Relaxed surfaces of CuNi5Ge2 (I4/mmm)

Miller indices refer to the conventional cell with roughly a = 5.0 Å, c = 7.1 Å. A slab's termination, or an adsorbate's site, needn't be the most stable one. Unless it was free, the lattice is the bulk crystal's, which may come from another functional.

A (101) slab (2 Cu, 4 Ge and 10 Ni atoms), relaxed in r2SCAN with the first 8 atoms held:
16
Lattice="4.9982 0 0 2.4259 4.37 0 0 0 20.289" pbc="T T F"
Cu 7.369 4.338 5.742
Ge 3.701 2.179 5.752
Ni 6.184 2.149 5.894
Ni 4.88 4.364 5.894
Ge 1.286 0.757 7.87
Ni 3.785 0.757 7.87
Ni 2.499 2.942 7.87
Ni 4.998 2.942 7.87
Cu 2.6 1.531 9.918
Ni 5.083 1.516 9.916
Ni 3.793 3.709 9.916
Ge 6.287 3.701 9.922
Ni 0.169 0.1 11.916
Ni 2.676 0.095 11.907
Ni 1.382 2.293 11.907
Ge 3.894 2.292 12.088

A (101) slab (2 Cu, 4 Ge and 10 Ni atoms), relaxed in r2SCAN with the first 8 atoms held:
16
Lattice="4.9982 0 0 2.4259 4.37 0 0 0 20.289" pbc="T T F"
Ge 3.879 2.283 5.698
Ni 0.156 0.092 5.875
Ni 2.663 0.087 5.878
Ni 1.369 2.286 5.878
Cu 2.572 1.514 7.87
Ni 5.071 1.514 7.87
Ni 3.785 3.699 7.87
Ge 6.284 3.699 7.87
Ge 1.268 0.747 9.92
Ni 3.794 0.757 9.932
Ni 2.504 2.95 9.932
Ni 5 2.943 9.888
Ni 6.157 2.136 11.883
Ni 4.856 4.347 11.883
Ge 3.679 2.165 12.038
Cu 7.348 4.325 12.065

A (101) slab with H added as an adsorbate (2 Cu, 4 Ge, 1 H and 10 Ni atoms), relaxed in r2SCAN with the first 8 atoms held:
17
Lattice="4.9982 0 0 2.4259 4.37 0 0 0 20.289" pbc="T T F"
Cu 7.369 4.338 5.742
Ge 3.701 2.179 5.752
Ni 6.184 2.149 5.894
Ni 4.88 4.364 5.894
Ge 1.286 0.757 7.87
Ni 3.785 0.757 7.87
Ni 2.499 2.942 7.87
Ni 4.998 2.942 7.87
Cu 2.593 1.526 9.931
Ni 5.089 1.514 9.917
Ni 3.794 3.715 9.917
Ge 6.285 3.7 9.903
Ni 0.147 0.087 11.947
Ni 2.668 0.085 11.951
Ni 1.37 2.292 11.951
Ge 3.889 2.289 12.009
H 6.344 3.734 12.853

A (101) slab with H added as an adsorbate (2 Cu, 4 Ge, 1 H and 10 Ni atoms), relaxed in r2SCAN with the first 8 atoms held:
17
Lattice="4.9982 0 0 2.4259 4.37 0 0 0 20.289" pbc="T T F"
Ge 3.879 2.283 5.698
Ni 0.156 0.092 5.875
Ni 2.663 0.087 5.878
Ni 1.369 2.286 5.878
Cu 2.572 1.514 7.87
Ni 5.071 1.514 7.87
Ni 3.785 3.699 7.87
Ge 6.284 3.699 7.87
Ge 1.266 0.745 9.895
Ni 3.784 0.743 9.935
Ni 2.486 2.948 9.935
Ni 4.998 2.942 9.907
Ni 6.157 2.115 11.932
Ge 3.685 2.169 11.939
Ni 4.838 4.357 11.932
Cu 7.327 4.313 12.093
H 1.271 0.748 12.892

A (101) slab with CH3 added as an adsorbate (1 C, 2 Cu, 4 Ge, 3 H and 10 Ni atoms), relaxed in r2SCAN with the first 8 atoms held:
20
Lattice="4.9982 0 0 2.4259 4.37 0 0 0 20.289" pbc="T T F"
Cu 7.369 4.338 5.742
Ge 3.701 2.179 5.752
Ni 6.184 2.149 5.894
Ni 4.88 4.364 5.894
Ge 1.286 0.757 7.87
Ni 3.785 0.757 7.87
Ni 2.499 2.942 7.87
Ni 4.998 2.942 7.87
Cu 2.577 1.517 9.936
Ni 5.091 1.507 9.913
Ni 3.788 3.72 9.913
Ge 6.282 3.698 9.922
Ge 3.886 2.288 11.919
Ni 0.13 0.078 11.975
Ni 2.667 0.072 11.981
Ni 1.357 2.298 11.981
C 6.354 3.742 13.584
H 6.366 2.722 14.015
H 5.468 4.246 14.015
H 7.236 4.261 14.008

A (101) slab with CH3 added as an adsorbate (1 C, 2 Cu, 4 Ge, 3 H and 10 Ni atoms), relaxed in r2SCAN with the first 8 atoms held:
20
Lattice="4.9982 0 0 2.4259 4.37 0 0 0 20.289" pbc="T T F"
Ge 3.879 2.283 5.698
Ni 0.156 0.092 5.875
Ni 2.663 0.087 5.878
Ni 1.369 2.286 5.878
Cu 2.572 1.514 7.87
Ni 5.071 1.514 7.87
Ni 3.785 3.699 7.87
Ge 6.284 3.699 7.87
Ge 1.273 0.748 9.914
Ni 3.78 0.73 9.927
Ni 2.474 2.948 9.927
Ni 5.003 2.943 9.918
Ge 3.711 2.181 11.856
Ni 1.179 2.113 11.978
Ni 4.851 4.368 11.979
Cu 7.351 4.323 12.073
C 1.318 0.766 13.63
H 2.232 0.265 14.002
H 1.359 1.796 14.029
H 0.474 0.273 14.134

A (101) slab (2 Cu, 4 Ge and 10 Ni atoms), relaxed in HSE06+D4 with the first 8 atoms held:
16
Lattice="4.9982 0 0 2.4259 4.37 0 0 0 20.289" pbc="T T F"
Cu 7.369 4.338 5.742
Ge 3.701 2.179 5.752
Ni 6.184 2.149 5.894
Ni 4.88 4.364 5.894
Ge 1.286 0.757 7.87
Ni 3.785 0.757 7.87
Ni 2.499 2.942 7.87
Ni 4.998 2.942 7.87
Cu 2.622 1.543 9.883
Ni 5.118 1.516 9.881
Ni 3.809 3.739 9.881
Ge 6.304 3.711 9.884
Ni 0.208 0.123 11.912
Ni 2.726 0.119 11.88
Ni 1.427 2.326 11.88
Ge 3.938 2.318 11.933

A (101) slab with H added as an adsorbate (2 Cu, 4 Ge, 1 H and 10 Ni atoms), relaxed in HSE06+D4 with the first 8 atoms held:
17
Lattice="4.9982 0 0 2.4259 4.37 0 0 0 20.289" pbc="T T F"
Cu 7.369 4.338 5.742
Ge 3.701 2.179 5.752
Ni 6.184 2.149 5.894
Ni 4.88 4.364 5.894
Ge 1.286 0.757 7.87
Ni 3.785 0.757 7.87
Ni 2.499 2.942 7.87
Ni 4.998 2.942 7.87
Cu 2.621 1.543 9.907
Ni 5.129 1.526 9.877
Ni 3.824 3.743 9.877
Ge 6.315 3.717 9.868
Ni 0.187 0.11 11.92
Ni 2.722 0.106 11.915
Ni 1.414 2.329 11.915
Ge 3.948 2.324 11.919
H 6.387 3.76 12.815

A (101) slab with CH3 added as an adsorbate (1 C, 2 Cu, 4 Ge, 3 H and 10 Ni atoms), relaxed in HSE06+D4 with the first 8 atoms held:
20
Lattice="4.9982 0 0 2.4259 4.37 0 0 0 20.289" pbc="T T F"
Cu 7.369 4.338 5.742
Ge 3.701 2.179 5.752
Ni 6.184 2.149 5.894
Ni 4.88 4.364 5.894
Ge 1.286 0.757 7.87
Ni 3.785 0.757 7.87
Ni 2.499 2.942 7.87
Ni 4.998 2.942 7.87
Cu 2.604 1.533 9.91
Ni 5.127 1.519 9.876
Ni 3.816 3.745 9.876
Ge 6.309 3.714 9.887
Ge 3.948 2.324 11.846
Ni 0.168 0.099 11.933
Ni 2.722 0.091 11.938
Ni 1.401 2.336 11.938
C 6.399 3.767 13.525
H 7.287 4.289 13.932
H 6.417 2.753 13.966
H 5.522 4.274 13.966
